Relaxed surfaces of C18Na7B3H12 (P3m1)

Miller indices refer to the conventional cell with roughly a = 4.3 Å, c = 26.6 Å. A slab's termination, or an adsorbate's site, needn't be the most stable one. Unless it was free, the lattice is the bulk crystal's, which may come from another functional.

A (0001) slab (3 B, 18 C, 12 H and 7 Na atoms), relaxed in r2SCAN+rVV10 with the first 26 atoms held:
40
Lattice="4.3011 0 0 -2.1506 3.7249 0 0 0 37.899" pbc="T T F"
Na 0 2.483 12.127
H 0.99 0.572 13.205
H 3.311 0.572 13.205
H 2.151 2.582 13.205
B 0 0 13.634
H 0 0 14.858
Na 2.151 1.242 15.189
C 1.433 0 17.447
C 2.868 0 17.447
C -0.717 1.241 17.447
C 0.717 1.241 17.447
C -1.434 2.484 17.447
C 1.434 2.484 17.447
Na 0 2.483 19.683
H 0.992 0.573 20.747
H 3.309 0.573 20.747
H 2.151 2.579 20.747
B 0 0 21.167
H 0 0 22.387
Na 2.151 1.242 22.726
H 0 2.483 23.062
B 0 2.483 24.283
H -0.992 1.911 24.703
H 0.992 1.911 24.703
H 0 3.629 24.703
Na 0 0 25.777
Na 2.151 1.242 7.276
C 1.433 0 9.86
C 2.868 0 9.86
C -0.717 1.241 9.86
C 0.717 1.241 9.86
C -1.434 2.483 9.86
C 1.434 2.483 9.86
C 1.434 0 28.042
C 2.867 0 28.042
C -0.717 1.242 28.042
C 0.717 1.242 28.042
C -1.433 2.483 28.042
C 1.433 2.483 28.042
Na 0 2.483 30.622

A (10-13) slab (12 B, 72 C, 48 H and 28 Na atoms), relaxed in r2SCAN+rVV10 with the first 60 atoms held:
160
Lattice="4.3011 0 0 2.1506 28.1267 0 0 0 28.4249" pbc="T T F"
H 0.992 7.223 12.061
H 3.309 7.223 12.061
C 3.585 15.156 12.061
C 5.018 15.156 12.061
Na 2.151 9.304 12.234
C 0.716 3.473 12.414
C 3.585 3.473 12.414
H 0.992 11.384 12.405
H 3.309 11.384 12.405
H 3.311 26.947 12.484
H 5.291 26.947 12.484
Na 4.301 0.907 12.657
B 4.301 7.38 12.753
C 3.585 23.168 12.823
C 5.018 23.168 12.823
Na 4.301 20.416 12.985
H 4.301 8.5 13.238
C 1.434 14.662 13.201
C 2.868 14.662 13.201
B 4.301 27.114 13.179
Na 2.151 5.525 13.303
C 1.434 2.979 13.555
C 2.867 2.979 13.555
H 4.301 6.54 13.638
H 2.151 0.111 13.665
Na 2.151 25.237 13.72
C 2.867 22.674 13.963
C 5.735 22.674 13.963
H 4.301 26.266 14.058
H 2.151 10.587 14.247
Na 4.301 16.921 14.178
C 3.584 14.169 14.34
C 5.018 14.169 14.34
H 2.151 8.626 14.646
Na 4.301 11.611 14.585
C 0.718 2.486 14.694
C 3.583 2.486 14.694
B 2.151 9.747 15.131
C 3.584 22.181 15.102
C 5.018 22.181 15.102
H 1.159 5.743 15.48
H 3.143 5.743 15.48
C 1.434 13.676 15.479
C 2.867 13.676 15.479
Na 4.301 7.824 15.652
C 1.434 1.993 15.833
C 2.867 1.993 15.833
H 1.159 9.904 15.823
H 3.143 9.904 15.823
H 3.141 25.467 15.902
H 5.462 25.467 15.902
Na 4.301 27.554 16.076
B 2.151 5.9 16.172
C 2.867 21.688 16.241
C 5.735 21.688 16.241
Na 2.151 18.936 16.403
C 3.584 13.182 16.619
C 5.018 13.182 16.619
B 2.151 25.634 16.598
H 2.151 7.02 16.657
H 2.15 13.647 7.191
Na 4.3 14.636 7.411
H 2.148 11.704 7.638
C 3.658 17.082 7.569
C 4.944 17.081 7.568
C 0.645 5.325 7.884
C 3.656 5.325 7.884
B 2.149 12.831 8.103
C 3.66 24.877 8.247
C 4.943 24.877 8.248
H 1.177 8.986 8.559
H 3.123 8.986 8.558
Na 4.301 10.908 8.733
C 1.444 16.641 8.655
C 2.857 16.642 8.655
H 1.163 13.012 8.808
H 3.137 13.01 8.807
H 0.972 0.478 8.969
H 3.332 0.477 8.967
Na 2.152 2.397 9.004
C 1.442 4.925 8.989
C 2.859 4.925 8.989
B 2.15 9.099 9.278
C 2.857 24.484 9.349
C 5.745 24.484 9.349
Na 4.301 7.22 9.476
Na 2.15 21.812 9.614
B 4.301 0.568 9.697
H 2.15 10.185 9.845
C 3.59 16.144 9.793
C 5.012 16.144 9.793
Na 4.301 26.795 9.809
C 0.709 4.461 10.145
C 3.592 4.461 10.145
H 2.151 8.204 10.12
H 4.3 1.629 10.306
C 3.591 24.072 10.523
C 5.012 24.072 10.523
H 2.151 27.758 10.491
Na 2.15 18.437 10.651
H 4.301 12.084 10.826
C 1.438 15.649 10.931
C 2.863 15.649 10.931
Na 2.15 13.054 11.031
H 4.301 10.124 11.218
C 1.436 3.963 11.282
C 2.865 3.963 11.282
B 4.301 11.236 11.711
C 2.864 23.635 11.683
C 5.738 23.635 11.683
Na 4.301 4.073 16.862
C 0.714 1.504 16.966
C 3.587 1.504 16.966
H 2.151 26.768 17.047
H 2.151 5.056 17.062
C 3.586 21.174 17.362
C 5.016 21.174 17.362
Na 4.301 23.859 17.494
H 2.151 24.84 17.53
H 4.301 8.933 17.831
C 1.432 12.704 17.759
C 2.869 12.705 17.759
C 1.436 0.989 18.101
C 2.865 0.989 18.101
H 4.301 6.95 18.097
Na 2.15 9.996 18.534
C 2.869 20.613 18.473
C 5.734 20.613 18.473
B 4.301 8.035 18.668
C 3.582 12.245 18.915
C 5.021 12.245 18.915
H 0.989 4.08 19.1
H 3.312 4.08 19.1
Na 2.15 6.19 19.133
C 0.714 0.416 19.199
C 3.587 0.416 19.199
H 0.977 8.139 19.388
H 3.324 8.139 19.388
C 3.583 20.025 19.564
C 5.019 20.025 19.564
B 4.301 4.244 19.806
H 3.308 23.8 19.788
H 5.295 23.801 19.788
C 1.472 11.949 20.102
C 2.829 11.949 20.102
Na 2.15 14.481 20.076
C 3.632 27.884 20.214
C 4.97 27.884 20.214
H 4.301 5.364 20.294
Na 2.15 2.286 20.387
B 4.301 23.788 20.506
C 2.821 19.406 20.601
C 5.781 19.406 20.601
H 4.301 3.407 20.702
Na 2.151 21.927 20.82
Na 2.151 25.99 20.837
H 4.302 22.769 21.193
H 4.301 24.765 21.237
Na 4.301 17.658 21.572
Na 4.301 12.248 22.006

A (0001) slab (3 B, 18 C, 12 H and 7 Na atoms), relaxed in r2SCAN+rVV10 with the first 27 atoms held:
40
Lattice="4.3011 0 0 -2.1506 3.7249 0 0 0 38.1706" pbc="T T F"
H 0 0 12.397
Na 2.151 1.242 12.728
C 1.433 0 14.986
C 2.868 0 14.986
C -0.717 1.241 14.986
C 0.717 1.241 14.986
C -1.434 2.484 14.986
C 1.434 2.484 14.986
Na 0 2.483 17.222
H 0.992 0.573 18.286
H 3.309 0.573 18.286
H 2.151 2.579 18.286
B 0 0 18.706
H 0 0 19.926
Na 2.151 1.242 20.265
H 0 2.483 20.601
B 0 2.483 21.822
H -0.992 1.911 22.242
H 0.992 1.911 22.242
H 0 3.629 22.242
Na 0 0 23.316
C 1.434 0 25.567
C 2.867 0 25.567
C -0.717 1.242 25.567
C 0.717 1.242 25.567
C -1.434 2.483 25.567
C 1.434 2.483 25.567
C 1.434 0 7.385
C 2.868 0 7.385
C -0.717 1.241 7.385
C 0.717 1.241 7.385
C -1.434 2.483 7.385
C 1.434 2.483 7.385
Na 0 2.483 9.651
H 0.989 0.571 10.743
H 3.312 0.571 10.743
H 2.151 2.583 10.743
B 0 0 11.174
Na 0 2.483 28.025
Na 2.151 1.242 30.753

A (10-17) slab (12 B, 72 C, 48 H and 28 Na atoms), relaxed in r2SCAN+rVV10 with the first 68 atoms held:
160
Lattice="4.3011 0 0 2.1506 36.6893 0 0 0 25.159" pbc="T T F"
H 2.151 8.378 10.527
C 3.585 15.4 10.561
C 5.018 15.4 10.561
Na 2.151 18.897 10.564
Na 2.151 29.432 10.617
Na 4.301 3.353 10.745
Na 2.151 22.584 10.759
C 3.584 26.08 10.76
C 5.018 26.08 10.76
B 4.301 31.375 10.815
C 1.433 0.015 10.903
C 2.868 0.015 10.903
B 2.151 5.279 10.926
H 2.151 10.346 10.887
Na 2.151 33.351 11.046
Na 4.301 7.259 11.161
H 4.301 30.261 11.314
H 2.151 4.17 11.434
B 2.151 9.237 11.394
C 1.434 14.518 11.435
C 2.868 14.518 11.435
Na 4.301 11.17 11.583
C 2.867 25.198 11.634
C 5.735 25.198 11.634
H 4.301 32.236 11.684
H 2.151 6.138 11.794
C 2.867 35.822 11.777
C 5.735 35.822 11.777
H 1.159 9.125 12.095
H 3.143 9.125 12.095
C 3.584 13.636 12.308
C 5.018 13.636 12.308
C 3.584 24.315 12.508
C 5.018 24.315 12.508
H 3.141 28.832 12.728
H 5.462 28.832 12.728
C 3.584 34.939 12.651
C 5.018 34.939 12.651
H 0.992 2.744 12.846
H 3.309 2.744 12.846
H 4.301 5.731 13.147
C 1.434 12.753 13.182
C 2.867 12.753 13.182
Na 4.301 16.25 13.184
Na 4.301 26.785 13.237
Na 2.151 0.706 13.366
Na 4.301 19.937 13.379
C 1.433 23.433 13.381
C 2.868 23.433 13.381
B 2.151 28.728 13.435
B 4.301 2.632 13.547
H 4.301 7.699 13.507
C 2.868 34.057 13.524
C 5.734 34.057 13.524
Na 4.301 30.704 13.666
Na 2.151 4.611 13.782
H 2.151 27.613 13.934
B 4.301 6.59 14.015
H 4.301 1.523 14.055
C 0.717 11.871 14.056
C 3.584 11.871 14.056
Na 2.151 8.523 14.203
C 3.585 22.551 14.254
C 5.018 22.551 14.254
H 2.151 29.589 14.305
H 4.301 3.491 14.415
C 3.585 33.175 14.397
C 5.017 33.175 14.397
H 3.134 34.099 7.448
H 5.468 34.099 7.448
H 0.981 8.171 7.545
H 3.32 8.171 7.545
C 1.497 3.635 7.626
C 2.805 3.635 7.626
Na 2.151 6.019 7.802
H 4.301 11.166 7.779
Na 4.301 20.212 7.757
Na 4.301 30.803 7.835
B 2.151 33.93 8.143
H 4.301 13.12 8.194
C 1.48 18.227 8.199
C 2.821 18.227 8.199
C 0.711 2.654 8.286
C 3.59 2.654 8.286
B 4.301 8.036 8.256
C 2.822 28.804 8.265
C 5.781 28.804 8.265
Na 4.301 24.748 8.447
Na 4.301 35.703 8.418
Na 2.151 9.871 8.552
H 2.151 32.786 8.57
B 4.301 11.991 8.676
H 4.301 6.922 8.757
Na 2.151 13.823 8.871
C 3.582 17.221 8.866
C 5.02 17.221 8.866
C 3.582 27.825 8.983
C 5.02 27.825 8.983
C 1.434 1.728 9.109
C 2.867 1.728 9.109
H 4.301 8.88 9.148
H 2.151 34.725 9.096
H 0.984 11.851 9.392
H 3.317 11.851 9.392
C 1.43 16.292 9.69
C 2.871 16.292 9.69
C 2.869 26.932 9.85
C 5.733 26.932 9.85
C 0.714 0.859 10.003
C 3.587 0.859 10.003
H 3.316 31.494 10.114
H 5.287 31.494 10.114
H 1.165 5.396 10.221
H 3.137 5.396 10.221
H 0.986 6.472 14.72
H 3.315 6.472 14.72
C 1.435 11.022 14.953
C 2.866 11.022 14.953
C 1.437 21.667 15.115
C 2.864 21.667 15.115
C 2.866 32.302 15.29
C 5.736 32.302 15.29
H 1.166 0.015 15.545
H 3.135 0.015 15.545
H 3.316 26.132 15.466
H 5.287 26.132 15.466
Na 2.151 13.717 15.662
H 2.151 2.988 15.793
C 0.718 10.14 15.829
C 3.584 10.14 15.829
C 3.584 20.737 15.939
C 5.018 20.737 15.939
Na 2.151 24.169 15.928
C 3.591 31.391 16.134
C 5.012 31.391 16.134
Na 2.151 34.744 16.101
H 2.151 4.946 16.187
B 4.301 25.971 16.173
B 4.301 36.567 16.261
Na 4.301 1.999 16.391
C 1.436 9.208 16.639
C 2.865 9.208 16.639
H 4.301 24.832 16.637
B 2.151 3.831 16.686
C 1.436 19.772 16.701
C 2.865 19.772 16.701
Na 2.151 28.042 16.705
H 4.301 35.44 16.747
C 2.806 30.418 16.805
C 5.796 30.418 16.805
H 4.301 26.777 17.088
H 2.151 0.704 17.155
Na 4.301 5.846 17.157
C 0.654 8.23 17.302
C 3.647 8.23 17.302
H 1.17 3.694 17.397
H 3.131 3.694 17.397
Na 2.151 16.817 17.37
C 3.646 18.793 17.364
C 4.956 18.793 17.364

A (01-11) slab (9 B, 54 C, 36 H and 21 Na atoms), relaxed in r2SCAN+rVV10 with the first 44 atoms held:
120
Lattice="4.3011 0 0 -2.1506 26.079 0 0 0 25.7449" pbc="T T F"
C -1.434 19.006 10.961
C 1.434 19.006 10.961
C 1.434 0.681 11.097
C 2.867 0.681 11.097
C 0.717 8.357 11.245
C 3.584 8.357 11.245
Na 0 16.779 11.283
H 0.992 11.719 11.434
H 3.309 11.719 11.434
H 2.151 15.729 11.532
Na 2.151 6.121 11.566
H 0 13.424 11.767
Na 2.151 21.62 11.839
B 0 12.215 11.941
C -0.717 19.183 12.191
C 0.717 19.183 12.191
C 0.717 0.858 12.326
C 3.584 0.858 12.326
H 0.99 4.254 12.513
H 3.311 4.254 12.513
C 1.433 8.534 12.473
C 2.868 8.534 12.473
B 2.151 15.478 12.725
Na 0 24.502 12.677
H 0 5.972 12.843
H 2.151 14.269 12.9
B 0 4.761 13.017
H 0 11.964 13.135
H -1.159 15.974 13.232
H 1.159 15.974 13.232
Na 2.151 10.924 13.382
C -1.433 19.361 13.419
C 1.433 19.361 13.419
C 1.433 1.036 13.555
C 2.868 1.036 13.555
C -0.716 8.711 13.701
C 0.716 8.711 13.701
H 0 4.499 14.21
Na 0 14.113 14.177
Na 2.151 3.446 14.462
C -0.716 19.538 14.648
C 0.716 19.538 14.648
C 0.716 1.213 14.783
C 3.585 1.213 14.783
H 2.099 10.91 6.626
Na -0.063 9.917 7.007
Na 0 20.205 7.222
H 2.435 12.696 7.445
Na 0.002 5.75 7.461
C -1.51 25.936 7.547
C 1.51 25.937 7.547
C 1.488 7.767 7.619
C 2.811 7.761 7.621
B 2.085 11.549 7.677
H 0.018 15.438 7.793
Na 2.17 16.442 7.81
H 2.147 4.425 8.072
H 0.963 11.559 8.159
H 2.839 11.033 8.497
C -1.481 18.798 8.517
C 1.481 18.799 8.517
C 1.448 0.192 8.669
C 2.853 0.192 8.669
C 0.714 7.999 8.808
C 3.586 7.994 8.809
H 0.054 13.838 8.972
B 0.023 15.051 8.961
Na 2.15 23.826 8.955
B 2.147 4.415 9.294
H -0.98 15.448 9.538
H 0.998 15.5 9.547
H 2.146 3.252 9.68
H 1.156 5.002 9.713
H 3.14 5 9.712
C -0.713 18.856 9.735
C 0.713 18.856 9.735
Na 2.19 13.036 9.794
C 0.715 0.461 9.874
C 3.586 0.461 9.874
C 1.434 8.199 10.021
C 2.867 8.197 10.022
Na -0.003 3.083 10.561
C 1.432 8.852 14.93
C 2.869 8.852 14.93
Na 2.151 17.206 14.999
H 0 16.169 15.338
H 1.153 12.26 15.443
H 3.151 12.261 15.445
H 2.151 13.993 15.559
Na 0 22.242 15.71
B 2.151 12.808 15.88
C -1.438 19.728 15.875
C 1.438 19.728 15.875
C 1.444 1.472 15.996
C 2.858 1.472 15.996
C -0.718 9.02 16.15
C 0.718 9.02 16.15
B 0 16.128 16.562
Na 2.15 25.349 16.711
H 0 14.946 16.902
H -0.972 16.712 16.999
H 0.972 16.712 16.999
C 0.659 1.85 17.142
C 3.642 1.85 17.142
H 2.15 12.71 17.113
C -0.7 19.92 17.097
C 0.7 19.92 17.097
C 1.482 9.243 17.349
C 2.819 9.243 17.349
Na 0 11.21 17.563
Na 2.151 14.928 17.733
H 1.175 5.639 18.083
H 3.126 5.639 18.083
C -1.52 20.115 18.233
C 1.52 20.115 18.233
Na 0 7.619 18.646
Na 0 3.719 18.698
B 2.15 5.629 18.821
H 2.15 4.617 19.52
H 2.15 6.617 19.548

A (10-11) slab (9 B, 54 C, 36 H and 21 Na atoms), relaxed in r2SCAN+rVV10 with the first 47 atoms held:
120
Lattice="4.3011 0 0 2.1506 26.079 0 0 0 27.3518" pbc="T T F"
C 3.584 17.055 11.474
C 5.018 17.055 11.474
Na 2.151 0.963 11.661
H 4.301 2.044 11.718
B 4.301 10.087 11.723
H 4.301 11.296 11.898
Na 2.151 22.196 12.216
H 2.151 13.573 12.324
C 0.716 6.228 12.42
C 3.585 6.228 12.42
Na 4.301 14.651 12.382
C 3.584 24.632 12.568
C 5.018 24.632 12.568
Na 2.151 8.441 12.74
C 1.434 16.878 12.703
C 2.867 16.878 12.703
H 4.301 9.509 12.797
H 2.151 11.786 13.223
Na 4.301 3.816 13.327
B 2.151 12.995 13.398
H 1.161 1.757 13.707
H 3.141 1.757 13.707
C 1.434 6.051 13.651
C 2.867 6.051 13.651
C 2.868 24.455 13.797
C 5.734 24.455 13.797
C 3.584 16.701 13.933
C 5.018 16.701 13.933
H 1.159 13.328 14.024
H 3.143 13.328 14.024
B 2.151 2.1 14.334
Na 2.151 19.137 14.284
Na 4.301 11.276 14.404
H 2.151 3.311 14.509
H 1.159 9.222 14.783
H 3.143 9.222 14.783
C 0.718 5.874 14.879
C 3.583 5.874 14.879
C 3.585 24.277 15.025
C 5.018 24.277 15.025
C 1.433 16.523 15.161
C 2.868 16.523 15.161
Na 4.301 0.431 15.348
H 2.151 1.512 15.404
B 2.151 9.555 15.41
H 2.151 10.764 15.585
Na 4.301 21.664 15.903
H 2.605 10.318 6.843
H 5.15 10.955 7.569
B 2.034 10.812 7.8
C 1.511 16.883 7.847
C 2.791 16.882 7.845
Na 4.228 8.943 7.882
H 2.525 11.915 8.034
Na 2.202 14.26 7.97
H 4.359 13.978 8.544
C 1.491 6.916 8.811
C 2.803 6.91 8.811
H 2.188 10.09 8.789
C 3.598 17.056 9.007
C 5.004 17.057 9.007
Na 2.136 4.363 9.437
H 4.414 12.409 9.746
B 4.371 13.621 9.715
H 0.967 2.404 10.02
H 3.303 2.437 10.047
C 0.705 6.632 9.975
C 3.592 6.63 9.975
C 1.436 17.113 10.237
C 2.865 17.112 10.237
C 3.664 24.957 10.18
C 4.938 24.957 10.18
H 3.351 14.027 10.255
H 5.345 14.111 10.267
Na 4.301 19.584 10.279
Na 2.219 11.702 10.401
B 4.3 2.717 10.687
H 4.323 3.907 10.972
H 0.988 9.744 11.1
H 3.321 9.732 11.095
C 1.435 6.406 11.19
C 2.863 6.405 11.19
C 2.851 24.792 11.337
C 5.751 24.792 11.337
C 1.441 5.699 16.109
C 2.86 5.699 16.109
H 4.301 12.887 16.14
C 2.859 24.067 16.244
C 5.743 24.067 16.244
Na 2.151 14.054 16.329
C 3.584 16.367 16.384
C 5.018 16.367 16.384
Na 4.301 7.974 16.538
H 2.151 8.985 16.506
H 4.302 11.122 17.082
B 4.302 12.344 17.239
C 0.704 5.544 17.342
C 3.597 5.544 17.342
H 0.988 0.931 17.516
H 3.312 0.93 17.516
Na 2.15 3.132 17.516
C 3.584 23.859 17.47
C 5.018 23.858 17.469
C 1.48 16.272 17.598
C 2.821 16.272 17.598
H 3.328 12.696 17.876
H 5.275 12.696 17.876
B 4.301 1.34 18.109
H 4.301 2.56 18.148
Na 2.151 10.794 18.103
C 1.507 5.401 18.516
C 2.795 5.401 18.516
C 2.865 23.651 18.687
C 5.737 23.651 18.687
H 4.301 0.915 19.259
Na 4.3 25.852 19.299
Na 4.301 16.785 19.45
C 3.63 23.415 19.884
C 4.973 23.415 19.884
Na 2.151 22.328 21.46

A (10-17) slab (12 B, 72 C, 48 H and 28 Na atoms), relaxed in r2SCAN+rVV10 with the first 68 atoms held:
160
Lattice="4.3011 0 0 2.1506 36.6893 0 0 0 25.1023" pbc="T T F"
H 2.151 13.672 10.67
C 3.585 20.695 10.704
C 5.018 20.695 10.704
Na 2.151 24.191 10.707
Na 2.151 34.726 10.76
Na 4.301 8.647 10.889
Na 2.151 27.879 10.902
C 3.584 31.375 10.904
C 5.018 31.375 10.904
C 1.433 5.31 11.046
C 2.868 5.31 11.046
H 2.151 15.64 11.03
B 4.301 36.67 10.958
B 2.151 10.574 11.07
Na 4.301 1.956 11.189
Na 4.301 12.553 11.304
B 2.151 14.531 11.538
H 4.301 35.555 11.457
H 2.151 9.465 11.578
C 1.434 19.812 11.578
C 2.868 19.812 11.578
Na 4.301 16.464 11.726
H 2.151 0.841 11.827
C 2.867 30.493 11.777
C 5.735 30.493 11.777
C 0.716 4.428 11.92
C 3.585 4.428 11.92
H 2.151 11.433 11.937
H 1.159 14.419 12.239
H 3.143 14.419 12.239
C 3.584 18.93 12.451
C 5.018 18.93 12.451
C 3.584 29.61 12.651
C 5.018 29.61 12.651
C 1.434 3.544 12.794
C 2.867 3.544 12.794
H 3.141 34.126 12.871
H 5.462 34.126 12.871
H 0.992 8.039 12.989
H 3.309 8.039 12.989
H 4.301 11.025 13.29
C 1.434 18.048 13.325
C 2.867 18.048 13.325
Na 4.301 21.544 13.327
Na 4.301 32.079 13.38
Na 2.151 6 13.509
Na 4.301 25.231 13.522
C 2.868 28.728 13.524
C 5.734 28.728 13.524
B 2.151 34.022 13.578
C 0.718 2.663 13.667
C 3.583 2.663 13.667
B 4.301 7.926 13.69
H 4.301 12.993 13.65
Na 4.301 35.998 13.809
Na 2.151 9.906 13.925
H 2.151 32.908 14.077
H 4.301 6.817 14.198
B 4.301 11.884 14.158
C 3.584 17.165 14.199
C 5.018 17.165 14.199
Na 2.151 13.817 14.346
C 3.585 27.845 14.397
C 5.018 27.845 14.397
H 2.151 34.883 14.448
C 1.434 1.78 14.54
C 2.867 1.78 14.54
H 4.301 8.785 14.558
H 0.977 2.837 7.548
H 3.324 2.837 7.548
Na 2.151 0.69 7.705
H 0.981 13.469 7.69
H 3.32 13.469 7.69
C 3.646 35.011 7.653
C 4.957 35.011 7.653
C 1.497 8.936 7.769
C 2.804 8.936 7.769
H 4.301 16.466 7.917
Na 4.301 25.508 7.893
Na 2.151 11.319 7.954
B 4.301 2.69 8.263
H 4.301 18.418 8.336
C 1.48 23.522 8.343
C 2.822 23.522 8.343
C 2.864 34.029 8.311
C 5.738 34.029 8.311
C 0.709 7.959 8.433
C 3.592 7.959 8.433
B 4.301 13.336 8.402
Na 2.151 4.532 8.507
Na 4.301 29.874 8.632
H 4.301 1.562 8.728
Na 2.151 15.17 8.696
B 4.301 17.289 8.815
H 4.301 12.222 8.904
Na 2.151 19.121 9.009
C 3.582 22.514 9.008
C 5.02 22.514 9.008
C 3.583 33.097 9.124
C 5.019 33.097 9.124
H 4.301 3.517 9.172
C 1.436 7.038 9.264
C 2.865 7.038 9.264
H 4.301 14.182 9.292
H 3.317 17.147 9.531
H 5.285 17.147 9.531
C 1.43 21.586 9.833
C 2.871 21.586 9.833
C 2.865 32.217 10.002
C 5.737 32.217 10.002
H 1.168 0.1 10.249
H 3.133 0.1 10.249
C 0.713 6.167 10.159
C 3.588 6.167 10.159
H 1.164 10.69 10.365
H 3.137 10.69 10.365
H 0.986 11.767 14.863
H 3.315 11.767 14.863
C 1.435 16.319 15.098
C 2.866 16.319 15.098
C 2.868 26.937 15.245
C 5.735 26.937 15.245
C 0.716 0.908 15.433
C 3.585 0.908 15.433
H 3.315 31.407 15.6
H 5.287 31.407 15.6
H 1.166 5.311 15.689
H 3.135 5.311 15.689
Na 2.151 19.114 15.753
H 2.151 8.282 15.936
C 3.583 15.437 15.973
C 5.019 15.437 15.973
C 3.591 25.977 16.027
C 5.012 25.977 16.027
Na 2.151 29.445 16.083
Na 4.301 3.35 16.242
C 1.44 -0.004 16.277
C 2.861 -0.004 16.277
H 2.151 10.24 16.329
B 4.301 31.259 16.31
B 2.151 5.172 16.405
Na 4.301 7.294 16.532
C 1.497 24.97 16.636
C 2.805 24.97 16.636
Na 2.151 22.594 16.669
B 2.151 9.126 16.828
C 1.436 14.505 16.783
C 2.865 14.505 16.783
H 4.301 30.13 16.798
Na 2.151 33.334 16.84
H 2.151 4.045 16.889
C 2.806 35.711 16.946
C 5.796 35.711 16.946
H 4.301 32.084 17.209
H 2.151 5.998 17.3
Na 4.301 11.141 17.296
C 3.647 13.526 17.445
C 4.956 13.526 17.445
H 1.17 8.99 17.54
H 3.132 8.99 17.54

A (10-10) slab (9 B, 54 C, 36 H and 21 Na atoms), relaxed in r2SCAN+rVV10 with the first 56 atoms held:
120
Lattice="4.3011 0 0 0 25.8116 0 0 0 29.0512" pbc="T T F"
H 2.151 14.803 11.804
Na 2.151 2.227 12.949
H 0 3.305 12.851
C 0.716 7.547 12.949
C 3.585 7.547 12.949
Na 2.151 9.783 12.949
H 0 10.848 12.853
H 2.151 13.163 12.949
B 2.151 14.384 12.949
C 0.717 18.128 12.95
C 3.584 18.128 12.95
Na 2.151 20.589 12.949
C 0.716 25.783 12.949
C 3.585 25.783 12.949
H 1.159 14.803 13.522
H 3.143 14.803 13.522
Na 0 5.289 14.191
C 1.434 7.547 14.192
C 2.867 7.547 14.192
Na 0 12.826 14.191
C 1.433 18.128 14.191
C 2.868 18.128 14.191
Na 0 23.322 14.191
C 1.434 25.783 14.191
C 2.867 25.783 14.191
H 1.161 3.305 14.861
H 3.141 3.305 14.861
H 1.159 10.848 14.86
H 3.143 10.848 14.86
B 2.151 3.735 15.433
H 2.151 4.958 15.433
C 0.718 7.547 15.432
C 3.583 7.547 15.432
B 2.151 11.267 15.433
H 2.151 12.488 15.433
Na 2.151 15.877 15.433
C 0.716 18.128 15.433
C 3.585 18.128 15.433
C 0.717 25.783 15.432
C 3.584 25.783 15.432
H 0 14.803 15.529
H 2.151 3.305 16.576
H 2.151 10.848 16.578
Na 0 2.227 16.674
C 1.434 7.547 16.674
C 2.867 7.547 16.674
Na 0 9.783 16.674
H 0 13.163 16.674
B 0 14.384 16.674
C 1.434 18.128 16.675
C 2.868 18.128 16.675
Na 0 20.589 16.674
C 1.434 25.783 16.674
C 2.867 25.783 16.674
H 0.992 14.803 17.247
H 3.309 14.803 17.247
H 1.16 10.74 6.984
H 3.141 10.74 6.984
B 2.151 10.971 7.641
Na 0 9.033 7.826
H 2.151 12.18 7.892
H 2.151 10.286 8.672
C 1.492 7.452 9.269
C 2.81 7.452 9.269
Na 2.151 12.012 10
Na 2.151 5.112 10.25
C 0.709 7.465 10.471
C 3.592 7.465 10.471
C 0.641 17.98 10.536
C 3.66 17.98 10.536
H 0.978 3.362 11.129
H 3.323 3.362 11.129
H 0.966 10.551 11.15
H 3.335 10.551 11.15
H 0 12.304 11.455
B 0 11.088 11.649
Na 0 15.786 11.614
B 0 3.778 11.72
C 1.437 7.502 11.704
C 2.864 7.502 11.704
C 1.448 18.097 11.709
C 2.853 18.097 11.709
H 0 5 11.789
C 1.512 25.778 11.774
C 2.789 25.778 11.774
C 0.706 7.424 17.903
C 3.595 7.424 17.903
Na 2.151 13.108 17.929
C 0.718 18.055 17.914
C 3.583 18.055 17.914
C 0.71 25.676 17.901
C 3.591 25.676 17.901
C 1.498 7.161 19.065
C 2.803 7.161 19.065
C 1.435 17.959 19.137
C 2.867 17.959 19.137
C 1.434 25.485 19.126
C 2.868 25.485 19.126
H 2.151 14.565 19.715
H 2.151 12.532 19.95
Na 2.151 22.765 19.864
H 0.979 3.2 20.152
H 3.322 3.2 20.152
C 0.669 17.89 20.349
C 3.632 17.89 20.349
C 0.715 25.207 20.332
C 3.586 25.207 20.332
B 2.151 13.624 20.524
Na 2.151 5.299 20.573
Na 0 15.455 20.769
B 0 3.309 20.877
H 1.165 13.654 21.225
H 3.137 13.654 21.225
Na 2.151 1.502 21.262
H 0 4.4 21.437
C 1.476 24.79 21.487
C 2.825 24.79 21.487
H 0 2.428 21.735
Na 2.151 19.163 21.856
Na 0 23.456 22.941
